Relaxed structures from a DFT study of an O vacancy holding one H in amorphous Ga2O3

They can include metastable forms and reference structures, such as a clean host or a free molecule. Learned potentials proposed many of the starting structures, and made any amorphous part.

A periodic cell (Ga72HO107, charge +1), relaxed in r2SCAN:
180
Lattice="12.9476 0 0 0 12.9476 0 0 0 12.9476" pbc="T T T"
O 12.216 5.991 0.321
O 2.644 7.059 0.289
Ga 2.027 8.787 0.307
O 10.461 0.389 0.38
Ga 12.162 10.119 0.447
O 6.027 11.606 0.429
Ga 6.449 5.856 0.492
O 4.266 9.665 0.54
Ga 9.24 4.845 0.572
O 0.342 0.822 0.792
Ga 7.011 2.537 0.926
O 0.3 3.632 0.885
Ga 6.22 9.739 0.873
O 8.206 9.541 0.992
O 10.471 3.58 1.129
O 3.678 3.878 1.081
O 7.506 4.435 1.108
Ga 3.249 11.104 1.151
O 5.529 1.428 1.432
Ga 3.552 5.729 1.427
O 9.497 6.518 1.431
Ga 10.059 1.823 1.467
O 10.881 8.833 1.501
Ga 11.299 7.041 1.554
O 6.683 7.326 1.618
O 2.53 1.629 1.771
O 1.904 9.971 1.786
Ga 5.627 12.616 1.934
Ga 8.417 7.929 1.97
Ga 0.606 2.102 2.14
O 11.913 11.068 2.081
O 8.344 1.905 2.225
Ga 4.202 2.556 2.238
Ga 0.36 4.922 2.219
O 2.067 5.598 2.578
O 3.887 12.155 2.552
O 6.011 9.674 2.712
O 11.333 1.347 2.819
O 4.842 5.993 2.829
O 12.206 6.251 2.967
Ga 5.37 7.891 3.037
Ga 12.257 12.62 2.99
O 5.764 3.313 3.141
O 3.538 8.133 3.067
Ga 10.753 9.928 3.058
O 6.928 12.251 3.174
O 0.869 0.545 3.414
O 0.259 3.422 3.435
Ga 2.733 0.447 3.519
Ga 7.802 0.865 3.607
O 8.285 8.47 3.738
Ga 2.367 9.483 3.68
O 9.257 10.905 3.666
Ga 6.073 4.975 3.771
Ga 7.412 10.353 3.805
Ga 2.617 6.719 3.941
O 3.801 1.937 3.953
O 7.726 5.631 4.235
O 1.319 8.028 4.218
O 11.353 8.619 4.176
H 1.638 10.836 4.269
O 10.108 3.668 4.378
Ga 10.7 1.978 4.498
Ga 12.69 7.196 4.542
O 11.602 11.929 4.604
O 9.361 0.705 4.652
O 5.768 7.626 4.854
O 6.911 1.683 5.006
Ga 5.273 2.591 4.979
Ga 7.673 7.336 5.113
Ga 0.137 3.627 5.232
Ga 9.095 4.817 5.282
O 3.545 9.778 5.317
Ga 9.765 11.745 5.31
O 2.762 0.013 5.398
O 0.55 5.507 5.36
O 5.543 4.453 5.509
O 3.143 5.937 5.467
O 6.588 10.186 5.472
O 9.555 6.709 5.728
O 12.038 1.575 5.823
Ga 10.536 8.329 5.821
Ga 2.495 11.19 5.959
O 1.713 3.15 6.126
Ga 5.102 9.001 6.099
O 9.882 9.961 6.232
O 8.094 12.28 6.198
Ga 12.266 12.633 6.193
Ga 8.181 1.153 6.341
O 12.107 7.486 6.317
Ga 2.614 1.561 6.494
Ga 4.678 5.74 6.485
O 4.417 2.006 6.581
O 11.875 4.049 6.602
Ga 1.999 5.003 6.657
O 0.755 11.677 6.764
O 9.573 2.146 7.024
O 8.478 4.694 7.039
O 7.469 7.476 6.96
Ga 6.807 11.28 7.034
O 10.672 12.261 7.086
Ga 12.218 5.841 7.165
O 4.684 7.402 7.302
Ga 11.302 2.565 7.482
O 7.19 1.94 7.714
O 3.568 4.782 7.691
Ga 9.056 6.411 7.758
O 5.594 9.899 7.759
O 3.027 11.037 7.774
Ga 9.959 10.75 7.933
O 5.606 12.518 7.944
Ga 5.487 1.427 7.955
O 1.849 0.947 8.119
O 0.888 5.64 8.055
Ga 7.616 8.855 8.19
Ga 8.523 3.242 8.255
O 10.845 5.972 8.334
O 9.454 8.263 8.349
O 8.113 10.633 8.316
Ga 1.632 12.055 8.428
Ga 4.553 11.226 8.829
O 12.169 1.714 8.888
O 10.23 3.455 9.146
Ga 5.096 7.179 9.072
O 4.533 2.237 9.35
Ga 3.796 3.969 9.299
O 5.508 5.39 9.356
O 10.976 10.197 9.387
O 1.822 3.449 9.467
O 6.669 8.023 9.526
Ga 0.969 1.828 9.572
O 8.672 5.922 9.566
O 7.465 3.42 9.834
Ga 0.891 5.018 9.81
O 0.683 11.353 9.799
Ga 10.347 8.503 9.938
O 3.25 12.369 10.013
Ga 10.514 5.289 10.089
Ga 10.703 1.92 10.156
Ga 7.13 5.158 10.213
O 8.954 1.215 10.322
O 5.27 10.739 10.533
Ga 4.162 0.904 10.648
O 4.104 7.743 10.553
O 12.295 4.73 10.729
O 11.365 7.241 10.692
Ga 11.903 11.221 10.66
O 11.116 12.884 10.849
O 6.006 0.548 10.86
O 1.409 6.454 10.901
Ga 7.259 2.036 11.027
O 3.493 4.657 11.003
O 1.016 0.918 11.201
Ga 7.35 7.883 11.203
O 8.935 8.734 11.161
Ga 1.828 11.477 11.316
Ga 4.418 9.369 11.546
Ga 3.222 6.441 11.552
O 2.523 9.732 11.648
Ga 6.416 11.837 11.552
O 11.573 2.336 11.738
O 8.26 11.608 11.732
O 7.295 6.154 11.815
Ga 12.799 7.009 11.804
Ga 9.299 0.229 11.881
O 10.023 4.785 11.866
O 3.463 1.941 11.976
O 10.844 10.341 12.108
O 6.086 3.176 12.193
O 6.208 8.914 12.159
Ga 12.213 0.627 12.272
Ga 4.316 3.618 12.314
O 0.112 11.415 12.258
Ga 9.091 10.073 12.418
O 8.041 1.549 12.648
Ga 11.767 4.029 12.55
O 2.784 12.275 12.768
Ga 2.083 1.065 12.919
O 4.747 5.809 12.877
O 0.207 8.57 12.873

A periodic cell (Ga72HO107, charge +1), relaxed in HSE06:
180
Lattice="12.9476 0 0 0 12.9476 0 0 0 12.9476" pbc="T T T"
O 12.2 6.001 0.307
O 2.669 7.063 0.288
Ga 2.019 8.776 0.302
O 10.463 0.421 0.372
Ga 12.161 10.112 0.447
O 6.043 11.621 0.426
Ga 6.454 5.85 0.477
O 4.288 9.688 0.533
Ga 9.244 4.853 0.572
O 0.341 0.845 0.774
Ga 7.017 2.531 0.912
O 0.29 3.649 0.902
Ga 6.23 9.757 0.864
O 8.212 9.525 0.981
O 10.464 3.584 1.121
O 3.682 3.872 1.088
O 7.51 4.43 1.081
Ga 3.246 11.099 1.144
Ga 3.557 5.721 1.432
O 9.497 6.523 1.437
O 5.543 1.436 1.456
Ga 10.06 1.832 1.477
O 10.906 8.831 1.507
Ga 11.3 7.038 1.554
O 6.678 7.301 1.623
O 2.53 1.629 1.762
O 1.919 9.954 1.778
Ga 5.629 12.619 1.933
Ga 8.401 7.922 1.971
Ga 0.623 2.104 2.132
O 11.909 11.073 2.08
O 8.341 1.898 2.218
Ga 4.203 2.552 2.245
Ga 0.371 4.915 2.247
O 3.886 12.16 2.535
O 2.074 5.606 2.583
O 6.035 9.666 2.7
O 11.321 1.342 2.829
O 4.821 6.002 2.851
O 12.217 6.253 2.962
Ga 5.376 7.897 3.036
Ga 12.249 12.623 2.991
O 3.549 8.143 3.081
Ga 10.762 9.927 3.057
O 5.738 3.329 3.169
O 6.931 12.252 3.169
O 0.87 0.536 3.385
O 0.27 3.408 3.444
Ga 2.731 0.439 3.513
Ga 7.799 0.865 3.605
O 8.283 8.462 3.735
Ga 2.366 9.477 3.685
O 9.26 10.89 3.676
Ga 6.045 4.986 3.802
Ga 7.413 10.351 3.808
O 3.802 1.918 3.949
Ga 2.645 6.718 3.944
O 1.335 8.015 4.224
O 11.364 8.619 4.173
O 7.706 5.628 4.252
H 1.635 10.835 4.255
O 10.097 3.656 4.4
Ga 10.691 1.969 4.506
Ga 12.703 7.195 4.537
O 11.598 11.932 4.602
O 9.351 0.701 4.653
O 5.775 7.645 4.852
O 6.906 1.676 5.003
Ga 5.268 2.586 4.979
Ga 7.67 7.337 5.113
Ga 0.144 3.619 5.238
Ga 9.085 4.82 5.28
O 3.538 9.784 5.327
Ga 9.763 11.74 5.315
O 2.742 0.011 5.393
O 0.548 5.495 5.364
O 5.526 4.452 5.533
O 3.14 5.938 5.482
O 6.585 10.195 5.468
O 9.554 6.708 5.721
O 12.029 1.564 5.825
Ga 10.542 8.321 5.807
Ga 2.496 11.192 5.97
O 1.715 3.144 6.13
Ga 5.1 9.008 6.099
O 9.901 9.951 6.234
O 8.096 12.281 6.204
Ga 12.262 12.623 6.192
Ga 8.173 1.152 6.339
O 12.105 7.471 6.303
Ga 2.61 1.553 6.495
Ga 4.663 5.729 6.517
O 4.412 1.987 6.575
O 11.886 4.037 6.604
Ga 1.991 5.002 6.657
O 0.758 11.681 6.768
O 9.565 2.139 7.031
O 8.482 4.694 7.037
O 7.487 7.482 6.957
Ga 6.809 11.278 7.034
O 10.674 12.246 7.08
Ga 12.216 5.833 7.159
O 4.693 7.401 7.304
Ga 11.291 2.562 7.476
O 7.183 1.945 7.707
O 3.548 4.776 7.707
Ga 9.062 6.409 7.753
O 5.588 9.909 7.751
O 3.029 11.051 7.779
Ga 9.966 10.74 7.93
O 5.613 12.518 7.947
Ga 5.486 1.424 7.95
O 1.838 0.947 8.121
O 0.88 5.635 8.053
Ga 7.634 8.849 8.19
Ga 8.518 3.244 8.251
O 10.844 5.966 8.324
O 8.12 10.624 8.3
O 9.463 8.262 8.354
Ga 1.631 12.056 8.434
Ga 4.558 11.229 8.83
O 12.158 1.729 8.889
O 10.22 3.461 9.14
Ga 5.104 7.189 9.075
O 4.519 2.227 9.339
Ga 3.76 3.946 9.304
O 5.518 5.407 9.34
O 10.974 10.207 9.396
O 1.807 3.452 9.486
O 6.672 8.04 9.525
Ga 0.955 1.829 9.569
O 8.675 5.922 9.558
O 7.463 3.422 9.834
Ga 0.881 5.028 9.809
O 0.685 11.356 9.803
Ga 10.352 8.514 9.94
O 3.253 12.366 10.017
Ga 10.511 5.295 10.084
Ga 10.696 1.941 10.156
Ga 7.13 5.165 10.193
O 8.963 1.222 10.329
O 5.27 10.743 10.537
Ga 4.162 0.9 10.645
O 4.112 7.741 10.561
O 12.289 4.748 10.728
O 11.376 7.252 10.672
Ga 11.906 11.229 10.672
O 6.005 0.549 10.853
O 1.413 6.446 10.908
O 11.124 12.891 10.861
Ga 7.257 2.037 11.023
O 3.513 4.654 11.001
O 1.006 0.932 11.197
Ga 7.353 7.89 11.198
O 8.938 8.736 11.16
Ga 1.826 11.455 11.32
Ga 6.421 11.844 11.548
Ga 3.229 6.436 11.551
Ga 4.427 9.369 11.551
O 11.572 2.364 11.727
O 2.535 9.723 11.658
O 8.264 11.614 11.735
O 7.28 6.161 11.797
Ga 12.793 7.008 11.794
Ga 9.303 0.235 11.882
O 10.024 4.803 11.867
O 3.464 1.934 11.972
O 10.841 10.346 12.116
O 6.078 3.159 12.196
O 6.216 8.915 12.161
Ga 12.208 0.667 12.262
Ga 4.315 3.611 12.32
O 0.118 11.387 12.255
Ga 9.091 10.075 12.413
O 8.032 1.541 12.638
Ga 11.764 4.051 12.555
O 2.769 12.268 12.765
Ga 2.081 1.058 12.909
O 4.748 5.787 12.886
O 0.208 8.563 12.865

A periodic cell (Ga72HO107, net moment 1 μB), relaxed in r2SCAN:
180
Lattice="12.9476 0 0 0 12.9476 0 0 0 12.9476" pbc="T T T"
O 0.382 8.681 0.14
O 2.511 6.94 0.314
O 10.422 0.34 0.38
O 12.278 6.057 0.361
Ga 2.424 8.821 0.447
O 4.369 8.957 0.411
Ga 12.29 10.205 0.432
O 5.819 11.445 0.398
Ga 9.193 4.808 0.574
Ga 6.417 5.911 0.559
O 0.264 0.849 0.828
O 0.276 3.664 0.83
Ga 6.164 9.564 0.849
Ga 6.954 2.497 0.932
O 8.188 9.66 1.025
O 10.431 3.547 1.113
O 3.734 3.893 1.07
O 7.449 4.425 1.102
O 5.473 1.351 1.423
Ga 10.002 1.792 1.444
Ga 3.559 5.738 1.421
O 9.478 6.429 1.455
O 6.784 7.481 1.489
Ga 11.253 7.003 1.588
O 10.584 8.726 1.648
Ga 2.286 11.727 1.578
O 2.452 1.717 1.706
Ga 8.584 8.033 1.913
Ga 5.458 12.488 1.875
O 2.133 9.915 1.952
Ga 0.582 2.164 2.134
Ga 0.356 4.992 2.138
O 11.935 11.011 2.104
O 8.293 1.885 2.228
Ga 4.165 2.518 2.203
O 2.1 5.516 2.612
O 5.102 5.942 2.605
O 5.927 9.654 2.713
O 3.762 12.258 2.682
O 11.27 1.315 2.805
O 12.231 6.302 2.993
Ga 5.424 7.839 3.003
Ga 12.28 12.634 2.974
O 5.77 3.241 3.116
O 3.575 7.941 3.127
Ga 10.723 9.933 3.096
O 6.849 12.197 3.096
O 0.18 3.498 3.39
O 0.807 0.698 3.509
Ga 7.709 0.804 3.566
Ga 2.672 0.531 3.676
Ga 6.167 4.9 3.713
O 8.28 8.476 3.713
Ga 7.371 10.339 3.745
O 9.232 10.918 3.685
Ga 2.541 9.412 3.752
O 3.692 2.06 3.961
Ga 2.515 6.641 4.001
O 7.78 5.604 4.234
O 1.349 8.047 4.289
O 11.393 8.69 4.255
O 10.133 3.666 4.386
Ga 10.657 1.952 4.469
H 1.628 10.767 4.451
O 9.285 0.708 4.637
Ga 12.687 7.257 4.572
O 11.585 11.958 4.595
O 5.806 7.569 4.832
O 6.818 1.596 4.989
Ga 5.227 2.586 4.96
Ga 7.713 7.329 5.082
Ga 0.1 3.702 5.189
Ga 9.142 4.823 5.298
O 3.606 9.78 5.325
Ga 9.733 11.755 5.317
O 0.575 5.551 5.354
O 2.724 0.051 5.497
O 5.572 4.431 5.457
O 3.16 5.863 5.473
O 6.612 10.161 5.453
O 9.602 6.708 5.732
O 11.981 1.591 5.822
Ga 10.545 8.351 5.88
Ga 2.417 11.181 5.953
O 1.643 3.168 6.137
Ga 5.157 8.959 6.069
O 8.074 12.279 6.22
Ga 12.233 12.661 6.197
Ga 8.139 1.157 6.305
O 9.873 9.976 6.273
O 12.119 7.509 6.367
Ga 4.709 5.694 6.464
Ga 2.566 1.608 6.558
O 4.375 2.036 6.583
O 11.858 4.092 6.599
Ga 2.001 4.989 6.69
O 0.703 11.729 6.829
O 7.529 7.498 6.939
O 9.528 2.158 7.007
O 8.491 4.706 7.047
Ga 6.793 11.255 7.02
O 10.634 12.295 7.083
Ga 12.222 5.866 7.204
O 4.736 7.356 7.278
Ga 11.269 2.574 7.438
O 7.144 1.958 7.675
O 3.592 4.745 7.682
O 5.582 9.88 7.728
Ga 9.068 6.407 7.79
O 2.976 11.044 7.765
Ga 5.453 1.411 7.932
O 5.573 12.505 7.909
Ga 9.947 10.796 7.961
O 0.901 5.679 8.065
O 1.828 0.992 8.173
Ga 8.473 3.234 8.246
Ga 7.671 8.846 8.196
O 8.1 10.631 8.33
O 10.861 5.975 8.393
O 9.499 8.242 8.397
Ga 1.621 12.095 8.471
Ga 4.526 11.19 8.771
O 12.133 1.726 8.858
O 10.182 3.418 9.138
Ga 5.146 7.135 9.052
Ga 3.787 3.944 9.3
O 5.542 5.349 9.333
O 4.536 2.208 9.353
O 1.803 3.507 9.446
O 10.961 10.238 9.407
O 6.725 7.979 9.506
Ga 0.918 1.91 9.574
O 8.676 5.87 9.585
Ga 0.871 5.083 9.839
O 0.7 11.352 9.843
O 7.46 3.389 9.855
Ga 10.453 8.494 9.97
O 3.187 12.391 10.04
Ga 10.663 1.861 10.129
Ga 10.49 5.153 10.065
O 8.914 1.155 10.297
Ga 7.126 5.13 10.258
O 4.141 7.697 10.516
O 5.188 10.726 10.452
Ga 4.182 0.876 10.669
O 12.27 4.64 10.681
O 11.65 7.415 10.708
Ga 11.922 11.233 10.673
O 11.105 12.882 10.839
O 6.001 0.462 10.904
O 1.435 6.472 10.929
Ga 7.23 1.977 11.025
O 3.507 4.655 10.985
O 0.92 1.078 11.228
Ga 7.428 7.884 11.189
O 9.062 8.655 11.229
Ga 1.906 11.444 11.345
Ga 4.487 9.297 11.499
Ga 3.249 6.436 11.58
Ga 6.379 11.684 11.568
O 11.436 2.33 11.748
O 2.607 9.754 11.692
O 8.247 11.585 11.735
O 7.258 6.171 11.83
Ga 9.257 0.206 11.882
O 3.456 1.972 11.934
O 10.042 4.847 11.885
Ga 0.015 7.197 11.948
O 6.448 9.198 11.97
O 6.076 3.125 12.181
O 10.891 10.337 12.172
Ga 12.158 0.66 12.284
Ga 4.329 3.632 12.296
O 0.145 11.499 12.265
Ga 9.102 10.069 12.438
Ga 11.745 4.03 12.521
O 8.052 1.561 12.651
Ga 2.016 1.18 12.846
O 4.74 5.836 12.835
O 2.705 12.359 12.825

A periodic cell (Ga72HO107, net moment 1 μB), relaxed in HSE06:
180
Lattice="12.9476 0 0 0 12.9476 0 0 0 12.9476" pbc="T T T"
O 0.403 8.682 0.174
O 12.231 6.085 0.291
O 2.549 6.941 0.321
O 10.426 0.383 0.371
O 4.392 8.963 0.405
Ga 12.31 10.206 0.433
O 5.831 11.453 0.395
Ga 6.432 5.913 0.531
Ga 2.447 8.818 0.458
Ga 9.188 4.809 0.566
O 0.264 0.873 0.812
Ga 6.179 9.573 0.838
Ga 6.958 2.49 0.913
O 0.256 3.7 0.866
O 8.195 9.636 1.01
O 10.424 3.555 1.1
O 3.741 3.884 1.073
O 7.445 4.419 1.068
Ga 3.571 5.726 1.427
O 5.488 1.36 1.451
Ga 10.006 1.809 1.457
O 9.477 6.419 1.458
O 6.786 7.46 1.492
Ga 11.255 6.988 1.569
Ga 2.285 11.725 1.579
O 2.452 1.724 1.694
O 10.577 8.704 1.662
Ga 8.584 8.021 1.916
Ga 5.463 12.491 1.874
O 2.163 9.915 1.958
Ga 0.596 2.162 2.13
O 11.931 11.006 2.105
O 8.29 1.886 2.22
Ga 4.165 2.516 2.213
Ga 0.382 4.966 2.212
O 2.122 5.519 2.635
O 5.079 5.954 2.634
O 5.952 9.65 2.698
O 3.765 12.272 2.67
O 11.261 1.31 2.812
O 12.252 6.304 2.972
Ga 5.432 7.847 2.998
Ga 12.274 12.63 2.974
O 5.742 3.261 3.15
O 3.588 7.959 3.149
Ga 10.726 9.918 3.092
O 6.856 12.2 3.089
O 0.2 3.471 3.419
O 0.811 0.685 3.484
Ga 7.702 0.81 3.559
Ga 2.672 0.521 3.679
Ga 6.131 4.917 3.749
O 8.282 8.467 3.712
Ga 7.375 10.336 3.747
O 9.237 10.899 3.692
Ga 2.535 9.414 3.761
O 3.687 2.046 3.961
Ga 2.554 6.649 4.013
O 7.758 5.599 4.254
O 1.362 8.032 4.296
O 11.405 8.683 4.254
O 10.134 3.659 4.407
Ga 10.646 1.943 4.473
H 1.613 10.768 4.453
O 9.274 0.704 4.63
Ga 12.698 7.25 4.568
O 11.581 11.965 4.593
O 5.816 7.593 4.826
O 6.811 1.593 4.983
Ga 5.219 2.585 4.963
Ga 7.71 7.33 5.081
Ga 0.094 3.678 5.216
Ga 9.134 4.825 5.293
O 3.595 9.786 5.332
Ga 9.731 11.751 5.313
O 0.559 5.53 5.361
O 6.605 10.168 5.446
O 2.702 0.048 5.498
O 5.549 4.432 5.487
O 3.153 5.87 5.503
O 9.604 6.705 5.728
O 11.972 1.587 5.82
Ga 10.553 8.346 5.872
Ga 2.411 11.179 5.963
Ga 5.151 8.962 6.064
O 1.64 3.159 6.154
O 8.073 12.274 6.218
Ga 12.228 12.655 6.193
Ga 8.126 1.149 6.298
O 9.896 9.973 6.277
O 12.116 7.492 6.357
Ga 4.688 5.672 6.519
Ga 2.559 1.598 6.563
O 4.367 2.018 6.579
O 11.861 4.076 6.619
Ga 1.982 4.989 6.69
O 0.699 11.735 6.832
O 7.55 7.503 6.936
O 9.511 2.15 6.999
O 8.496 4.702 7.041
Ga 6.787 11.251 7.013
O 10.628 12.299 7.067
Ga 12.213 5.859 7.206
O 4.744 7.355 7.278
Ga 11.247 2.562 7.435
O 7.131 1.949 7.667
O 3.558 4.725 7.705
O 5.568 9.888 7.714
Ga 9.074 6.404 7.781
O 2.97 11.051 7.77
Ga 5.443 1.401 7.928
O 5.571 12.5 7.908
Ga 9.945 10.812 7.954
O 0.889 5.676 8.066
O 1.814 0.991 8.181
Ga 8.45 3.228 8.231
Ga 7.705 8.841 8.19
O 8.101 10.626 8.307
O 10.854 5.963 8.396
O 9.517 8.239 8.401
Ga 1.616 12.092 8.478
Ga 4.527 11.183 8.766
O 12.115 1.731 8.858
O 10.158 3.394 9.127
Ga 5.164 7.157 9.051
O 4.505 2.184 9.342
Ga 3.706 3.891 9.306
O 5.566 5.381 9.285
O 10.933 10.288 9.417
O 1.763 3.513 9.482
O 6.739 8.011 9.5
Ga 0.895 1.904 9.575
O 8.672 5.856 9.565
Ga 0.843 5.111 9.842
O 0.698 11.353 9.847
O 7.45 3.384 9.851
Ga 10.449 5.099 10.039
Ga 10.478 8.524 9.959
O 3.183 12.38 10.046
Ga 10.658 1.858 10.136
Ga 7.115 5.135 10.227
O 8.918 1.152 10.309
O 4.16 7.692 10.524
O 5.185 10.727 10.452
O 11.801 7.585 10.633
Ga 4.179 0.859 10.67
O 12.238 4.689 10.672
Ga 11.926 11.246 10.688
O 5.999 0.455 10.895
O 11.119 12.9 10.858
Ga 7.226 1.97 11.019
O 3.552 4.646 10.975
O 1.458 6.449 10.954
O 0.913 1.088 11.228
Ga 7.445 7.896 11.176
O 9.091 8.64 11.232
Ga 1.907 11.423 11.347
Ga 4.496 9.295 11.498
Ga 3.272 6.423 11.583
Ga 6.385 11.679 11.564
O 11.45 2.377 11.73
O 2.62 9.744 11.702
O 8.253 11.581 11.742
O 7.244 6.182 11.798
Ga 9.253 0.206 11.892
O 3.454 1.96 11.928
O 10.019 4.856 11.872
Ga 0.038 7.233 11.939
O 6.464 9.207 11.961
O 6.069 3.098 12.18
O 10.896 10.355 12.193
Ga 12.152 0.715 12.28
Ga 4.33 3.615 12.3
O 0.162 11.479 12.262
Ga 9.113 10.062 12.434
Ga 11.741 4.086 12.522
O 8.037 1.542 12.642
Ga 2.017 1.167 12.841
O 4.749 5.812 12.842
O 2.698 12.352 12.823

A periodic cell (Ga72HO107, charge -1), relaxed in r2SCAN:
180
Lattice="12.9476 0 0 0 12.9476 0 0 0 12.9476" pbc="T T T"
Ga 2.192 1.074 0.087
Ga 2.01 8.769 0.075
O 12.127 5.96 0.24
O 2.647 7.052 0.228
O 10.531 0.391 0.317
Ga 9.14 4.741 0.447
Ga 12.377 10.2 0.378
Ga 6.464 5.916 0.496
O 4.241 9.55 0.542
O 5.979 11.515 0.456
O 0.445 0.856 0.717
Ga 7.003 2.493 0.874
O 0.173 3.552 0.934
O 10.399 3.539 1.009
O 7.416 4.384 1.028
Ga 6.189 9.437 0.957
O 8.169 9.618 0.993
O 3.587 3.839 1.089
Ga 3.257 11.038 1.102
Ga 10.068 1.79 1.422
Ga 3.487 5.699 1.415
O 9.375 6.294 1.422
O 6.752 7.447 1.439
O 1.689 10.033 1.404
O 5.61 1.419 1.594
Ga 11.158 6.802 1.562
O 10.472 8.534 1.568
O 2.704 1.474 1.841
Ga 8.521 7.929 1.88
Ga 5.65 12.529 1.955
O 11.911 10.807 2.062
O 8.359 1.934 2.175
Ga 0.208 1.818 2.281
Ga 4.2 2.565 2.292
Ga 0.383 4.747 2.302
O 1.965 5.662 2.526
O 3.913 12.006 2.564
O 11.333 1.567 2.769
O 6.022 9.911 2.767
O 4.444 6.219 2.939
O 12.053 5.996 2.965
Ga 10.632 9.771 2.968
O 5.596 3.572 3.19
O 3.222 8.638 3.207
O 6.97 12.311 3.221
O 0.912 0.315 3.381
Ga 0.111 11.564 3.441
Ga 2.799 0.401 3.489
O 0.412 3.258 3.494
Ga 1.566 9.602 3.463
Ga 7.801 0.948 3.576
O 9.341 10.95 3.634
O 8.316 8.534 3.652
Ga 5.789 5.299 3.811
Ga 2.706 6.849 3.817
Ga 7.536 10.44 3.8
Ga 4.824 9.089 3.866
O 3.846 1.908 4.027
O 1.101 7.877 3.968
O 11.299 8.532 4.139
O 7.561 5.754 4.229
Ga 10.661 2.088 4.407
O 9.976 3.761 4.401
Ga 12.583 6.988 4.478
O 9.384 0.762 4.593
O 11.679 11.936 4.644
O 5.667 7.709 4.831
O 6.957 1.855 4.956
Ga 5.285 2.733 4.969
Ga 7.608 7.495 5.018
Ga 8.885 4.874 5.242
Ga 0.158 3.453 5.287
O 0.513 5.386 5.332
Ga 9.845 11.807 5.257
O 4.36 9.985 5.436
O 2.881 12.811 5.378
O 5.455 4.608 5.549
O 3.04 6.136 5.498
H 1.807 9.948 5.461
O 6.945 10.163 5.533
O 12.028 1.682 5.735
O 9.393 6.804 5.799
Ga 10.526 8.352 5.805
Ga 2.86 10.979 5.957
O 1.773 3.086 6.145
O 12.045 7.386 6.245
O 8.142 12.372 6.161
Ga 12.259 12.772 6.195
Ga 8.193 1.232 6.279
O 10.037 10.032 6.25
Ga 2.709 1.471 6.424
Ga 5.537 8.852 6.436
Ga 4.555 5.842 6.533
O 4.469 2.057 6.577
O 11.897 4.021 6.621
Ga 1.972 4.996 6.588
O 0.672 11.821 6.785
O 7.245 7.84 6.851
O 9.563 2.23 6.963
O 8.388 4.749 7.046
Ga 6.93 11.341 7.044
Ga 12.231 5.785 7.131
O 10.646 12.422 7.072
O 4.635 7.439 7.448
Ga 11.271 2.586 7.497
O 7.207 1.973 7.69
O 3.509 4.811 7.701
Ga 9.125 6.387 7.761
O 3.109 11.015 7.813
O 5.811 9.984 7.929
Ga 10.065 10.88 7.913
O 5.657 12.556 7.92
Ga 5.51 1.454 7.95
O 0.89 5.629 8.026
O 1.989 0.927 8.101
Ga 8.524 3.264 8.239
O 10.867 5.929 8.308
O 9.431 8.218 8.332
Ga 7.679 8.968 8.278
Ga 1.624 12.027 8.307
O 8.259 10.733 8.357
O 12.21 1.683 8.824
Ga 4.622 11.301 8.879
O 10.256 3.42 9.11
Ga 5.153 7.136 9.166
Ga 3.765 3.941 9.28
O 4.58 2.253 9.368
O 5.53 5.344 9.359
O 11.03 10.188 9.355
Ga 1.027 1.765 9.512
O 1.822 3.424 9.459
O 8.687 5.886 9.534
O 6.753 7.968 9.533
O 0.751 11.33 9.742
O 7.505 3.398 9.842
Ga 0.89 4.996 9.773
Ga 10.342 8.529 9.917
O 3.356 12.411 10.018
Ga 10.753 1.88 10.123
Ga 10.529 5.281 10.071
Ga 7.155 5.131 10.206
O 8.999 1.191 10.29
O 11.316 7.209 10.617
O 4.136 7.716 10.594
O 5.324 10.75 10.554
Ga 11.979 11.21 10.614
Ga 4.225 0.938 10.698
O 12.303 4.753 10.716
O 1.39 6.454 10.85
O 11.164 12.861 10.792
O 6.053 0.507 10.87
Ga 7.289 1.989 10.999
O 3.491 4.65 10.985
O 1.092 0.825 11.113
Ga 7.396 7.879 11.23
O 8.963 8.771 11.167
Ga 1.92 11.615 11.228
Ga 3.19 6.413 11.515
Ga 4.454 9.385 11.534
O 2.581 9.793 11.518
Ga 6.446 11.803 11.642
O 11.671 2.322 11.659
Ga 12.734 6.951 11.745
O 8.307 11.606 11.744
Ga 9.354 0.208 11.847
O 9.981 4.707 11.77
O 7.301 6.133 11.787
O 3.465 1.973 11.989
O 6.226 8.924 12.113
O 10.922 10.318 12.144
Ga 12.309 0.615 12.212
O 6.056 3.069 12.153
O 0.177 11.486 12.184
Ga 4.333 3.661 12.345
Ga 9.149 10.092 12.471
O 8.074 1.52 12.619
Ga 11.755 3.993 12.561
O 0.168 8.551 12.716
O 2.876 12.285 12.746
O 4.757 5.702 12.904
